Relaxed structures from a DFT study of Co substituting for Si at the (112)[1-10] symmetric tilt grain boundary in C11b MoSi2

They can include metastable forms and reference structures, such as a clean host or a free molecule. Learned potentials proposed many of the starting structures, and made any amorphous part.

A bicrystal and its third vector (CoMo56Si111, net moment 1.5 μB), relaxed in r2SCAN:
168
Lattice="9.056 0 0 4.528 9.0347 0 0 0 28.1631" pbc="T T T"
Mo 1.131 0.518 0
Mo 5.659 0.518 0
Mo 5.659 5.035 0
Mo 10.186 5.035 0
Si 3.395 4.017 1.13
Si 7.923 4.017 1.131
Si 7.922 8.534 1.131
Si 12.451 8.534 1.131
Si 5.659 2.736 1.344
Si 10.187 2.735 1.344
Si 5.659 7.253 1.344
Si 10.187 7.253 1.343
Mo 3.395 1.695 2.198
Mo 7.923 1.695 2.199
Mo 3.395 6.212 2.198
Mo 7.923 6.212 2.198
Si 5.659 0.559 2.747
Si 5.659 5.077 2.749
Si 10.187 5.076 2.747
Si 1.131 0.559 2.751
Si 3.395 3.956 3.555
Si 7.923 3.956 3.555
Si 7.922 8.474 3.557
Si 12.452 8.474 3.557
Mo 5.659 2.82 4.085
Mo 10.187 2.819 4.088
Mo 5.659 7.337 4.089
Mo 10.187 7.337 4.085
Si 3.394 1.699 4.743
Si 7.923 1.699 4.745
Si 3.396 6.217 4.744
Si 7.923 6.217 4.744
Si 1.131 0.551 5.427
Si 5.659 0.55 5.411
Si 5.659 5.069 5.414
Si 10.187 5.068 5.408
Mo 3.395 3.949 6.081
Mo 7.923 3.949 6.082
Mo 7.922 8.468 6.083
Mo 12.452 8.469 6.085
Si 5.659 2.828 6.704
Si 10.186 2.826 6.705
Si 5.659 7.347 6.71
Si 10.187 7.345 6.702
Si 3.394 1.677 7.392
Si 7.924 1.679 7.401
Si 3.397 6.203 7.397
Si 7.923 6.202 7.398
Mo 1.132 0.556 8.029
Mo 5.657 0.556 8.002
Mo 5.658 5.074 8.004
Mo 10.189 5.076 7.993
Si 3.397 3.96 8.686
Si 7.921 3.959 8.691
Si 7.916 8.476 8.704
Si 12.457 8.479 8.708
Si 10.186 2.795 9.333
Si 10.187 7.319 9.345
Si 5.661 2.809 9.355
Si 5.659 7.344 9.368
Mo 3.395 1.684 9.997
Mo 7.923 1.682 10.001
Mo 3.397 6.205 9.993
Mo 7.92 6.206 9.99
Si 5.669 0.536 10.534
Si 10.186 5.059 10.528
Si 5.663 5.087 10.556
Si 1.126 0.562 10.704
Si 3.402 3.948 11.332
Si 7.927 3.937 11.348
Si 7.9 8.459 11.372
Si 12.469 8.467 11.386
Mo 5.659 2.799 11.874
Mo 10.183 2.875 11.857
Mo 5.657 7.286 11.913
Mo 10.185 7.313 11.879
Si 3.4 1.711 12.629
Si 3.372 6.243 12.73
Si 7.942 6.254 12.739
Si 8.041 1.699 12.754
Si 5.652 0.486 12.942
Si 10.186 5.02 12.949
Si 5.666 4.978 12.955
Co 1.653 1.763 14.081
Mo 7.979 3.943 14.082
Mo 3.381 3.978 14.082
Mo 8.029 8.43 14.081
Mo 12.275 8.401 14.082
Si 5.603 8.682 14.082
Si 5.652 0.486 15.221
Si 5.667 4.978 15.208
Si 10.186 5.02 15.214
Si 8.041 1.699 15.408
Si 3.372 6.243 15.433
Si 7.942 6.254 15.425
Si 3.4 1.711 15.534
Mo 5.657 7.286 16.25
Mo 5.659 2.799 16.289
Mo 10.183 2.875 16.306
Mo 10.185 7.313 16.284
Si 3.402 3.948 16.831
Si 7.927 3.937 16.816
Si 7.9 8.458 16.791
Si 12.469 8.467 16.777
Si 1.126 0.562 17.459
Si 5.669 0.536 17.629
Si 5.663 5.087 17.607
Si 10.186 5.059 17.635
Mo 3.395 1.683 18.166
Mo 7.923 1.682 18.163
Mo 3.397 6.205 18.17
Mo 7.92 6.206 18.173
Si 5.661 2.809 18.808
Si 10.186 2.795 18.83
Si 5.659 7.345 18.795
Si 10.187 7.319 18.818
Si 3.397 3.96 19.477
Si 7.921 3.959 19.472
Si 7.916 8.476 19.459
Si 12.457 8.479 19.455
Mo 1.132 0.556 20.134
Mo 5.657 0.556 20.162
Mo 5.658 5.074 20.159
Mo 10.189 5.076 20.17
Si 3.394 1.677 20.771
Si 7.924 1.679 20.761
Si 3.397 6.203 20.766
Si 7.923 6.202 20.765
Si 5.659 2.828 21.459
Si 10.186 2.826 21.458
Si 5.659 7.347 21.453
Si 10.187 7.345 21.461
Mo 3.395 3.949 22.082
Mo 7.923 3.949 22.081
Mo 7.921 8.468 22.08
Mo 12.452 8.469 22.078
Si 1.131 0.551 22.736
Si 5.659 5.069 22.749
Si 5.659 0.55 22.752
Si 10.187 5.068 22.755
Si 3.394 1.699 23.419
Si 7.923 1.699 23.418
Si 3.396 6.217 23.419
Si 7.923 6.217 23.419
Mo 5.659 2.82 24.077
Mo 10.187 2.819 24.075
Mo 5.659 7.338 24.075
Mo 10.187 7.337 24.077
Si 3.395 3.956 24.608
Si 7.923 3.956 24.608
Si 7.922 8.474 24.606
Si 12.451 8.474 24.605
Si 1.131 0.559 25.412
Si 5.659 0.559 25.416
Si 5.659 5.077 25.414
Si 10.187 5.076 25.416
Mo 3.395 1.695 25.964
Mo 7.923 1.695 25.964
Mo 3.395 6.212 25.965
Mo 7.923 6.212 25.965
Si 5.659 2.736 26.819
Si 10.187 2.735 26.819
Si 5.659 7.253 26.819
Si 10.187 7.253 26.82
Si 3.395 4.017 27.032
Si 7.923 4.017 27.032
Si 7.922 8.534 27.032
Si 12.451 8.534 27.032
